Relaxed surfaces of Sc2O (P-3m1)

Miller indices refer to the conventional cell with roughly a = 3.2 Å, c = 5.4 Å. A slab's termination, or an adsorbate's site, needn't be the most stable one. Unless it was free, the lattice is the bulk crystal's, which may come from another functional.

A (01-11) slab (10 O and 20 Sc atoms), relaxed in r2SCAN:
30
Lattice="3.1793 0 0 0 11.9026 0 0 0 25.0858" pbc="T T F"
Sc 1.59 5.618 7.556
Sc 0 11.57 7.556
O 1.59 1.184 7.679
O 0 7.135 7.679
Sc 0 2.754 7.901
Sc 1.59 8.705 7.901
Sc 1.59 0.952 9.926
Sc 0 6.903 9.926
O 0 2.534 10.105
O 1.59 8.486 10.105
Sc 1.59 4.101 10.267
Sc 0 10.052 10.267
Sc 0 2.253 12.344
Sc 1.59 8.205 12.344
O 1.59 3.822 12.543
O 0 9.773 12.543
Sc 0 5.39 12.742
Sc 1.59 11.341 12.742
Sc 1.59 3.543 14.819
Sc 0 9.494 14.819
O 0 5.109 14.981
O 1.59 11.06 14.981
Sc 0 0.74 15.16
Sc 1.59 6.691 15.16
Sc 0 4.889 17.185
Sc 1.59 10.841 17.185
O 0 0.508 17.407
O 1.59 6.459 17.407
Sc 1.59 2.025 17.53
Sc 0 7.976 17.53

A (01-11) slab with Sc4 beyond the crystal's formula (18 O and 40 Sc atoms, net moment 0.2 μB), relaxed in r2SCAN:
58
Lattice="6.3587 0 0 0 11.9026 0 0 0 25.0858" pbc="T T F"
Sc 1.637 5.564 7.519
Sc 4.725 5.566 7.518
Sc 0 11.579 7.542
Sc 3.18 11.571 7.563
O 1.589 1.191 7.692
O 4.77 1.191 7.691
O 3.18 7.142 7.664
Sc 0 2.763 7.897
Sc 3.179 2.769 7.898
Sc 1.631 8.75 7.901
Sc 4.728 8.751 7.901
Sc 1.587 0.944 9.927
Sc 4.772 0.944 9.927
Sc 0.001 6.931 9.931
Sc 3.179 6.933 9.9
O 0 2.526 10.097
O 3.179 2.521 10.095
O 1.604 8.5 10.133
O 4.755 8.499 10.131
Sc 1.589 4.11 10.263
Sc 4.769 4.11 10.26
Sc 0 10.041 10.281
Sc 3.179 10.061 10.293
Sc 3.181 2.254 12.334
Sc 6.356 2.255 12.335
Sc 1.591 8.205 12.36
Sc 4.768 8.204 12.355
O 1.589 3.814 12.53
O 4.77 3.816 12.534
O 3.18 9.78 12.555
O 6.358 9.779 12.551
Sc 0.001 5.391 12.731
Sc 3.178 5.389 12.726
Sc 1.588 11.34 12.752
Sc 4.771 11.34 12.751
Sc 1.59 3.533 14.793
Sc 4.769 3.554 14.804
Sc 0 9.484 14.826
Sc 3.18 9.484 14.823
O 0.014 5.095 14.954
O 3.165 5.095 14.953
O 1.59 11.073 14.99
O 4.769 11.069 14.989
Sc 3.182 0.748 15.159
Sc 6.356 0.748 15.159
Sc 1.59 6.661 15.185
Sc 4.768 6.664 15.155
Sc 0.041 4.843 17.185
Sc 3.138 4.844 17.185
Sc 1.59 10.825 17.188
Sc 4.769 10.832 17.189
O 3.18 0.501 17.394
O 6.358 0.501 17.395
O 1.589 6.453 17.421
Sc 1.589 2.023 17.523
Sc 4.769 2.015 17.544
Sc 0.044 8.028 17.568
Sc 3.132 8.03 17.567

A (01-11) slab with Sc8 beyond the crystal's formula (16 O and 40 Sc atoms), relaxed in r2SCAN:
56
Lattice="6.3587 0 0 0 11.9026 0 0 0 25.0858" pbc="T T F"
Sc 1.634 5.563 7.536
Sc 4.722 5.564 7.508
Sc 0.049 11.515 7.508
Sc 3.136 11.513 7.536
O 1.59 1.186 7.67
O 3.18 7.138 7.67
Sc 0.045 2.789 7.897
Sc 3.139 2.794 7.903
Sc 1.629 8.745 7.903
Sc 4.724 8.741 7.897
Sc 1.588 0.975 9.901
Sc 4.773 0.972 9.929
Sc 3.182 6.926 9.901
Sc 6.354 6.924 9.93
O 0.017 2.541 10.133
O 3.164 2.538 10.133
O 1.605 8.49 10.133
O 4.753 8.492 10.132
Sc 1.59 4.114 10.284
Sc 4.771 4.093 10.269
Sc 6.358 10.045 10.269
Sc 3.179 10.065 10.284
Sc 0 2.251 12.347
Sc 4.769 8.202 12.347
Sc 3.182 2.253 12.351
Sc 1.588 8.204 12.351
O 1.587 3.821 12.543
O 4.772 3.822 12.543
O 3.182 9.773 12.543
O 6.356 9.773 12.543
Sc 0 5.392 12.739
Sc 3.181 5.39 12.735
Sc 1.587 11.342 12.735
Sc 4.769 11.344 12.739
Sc 1.59 3.529 14.802
Sc 4.77 3.549 14.817
Sc 3.179 9.48 14.802
Sc 6.357 9.501 14.817
O 0.016 5.102 14.953
O 3.164 5.104 14.953
O 1.605 11.056 14.953
O 4.752 11.053 14.953
Sc 3.181 0.717 15.185
Sc 6.355 0.72 15.156
Sc 1.587 6.669 15.185
Sc 4.773 6.671 15.156
Sc 3.14 4.85 17.182
Sc 0.045 4.853 17.188
Sc 1.63 10.8 17.183
Sc 4.724 10.806 17.189
O 3.179 0.506 17.416
O 1.589 6.457 17.416
Sc 1.633 2.081 17.55
Sc 3.135 8.031 17.549
Sc 4.72 2.079 17.578
Sc 0.047 8.03 17.578
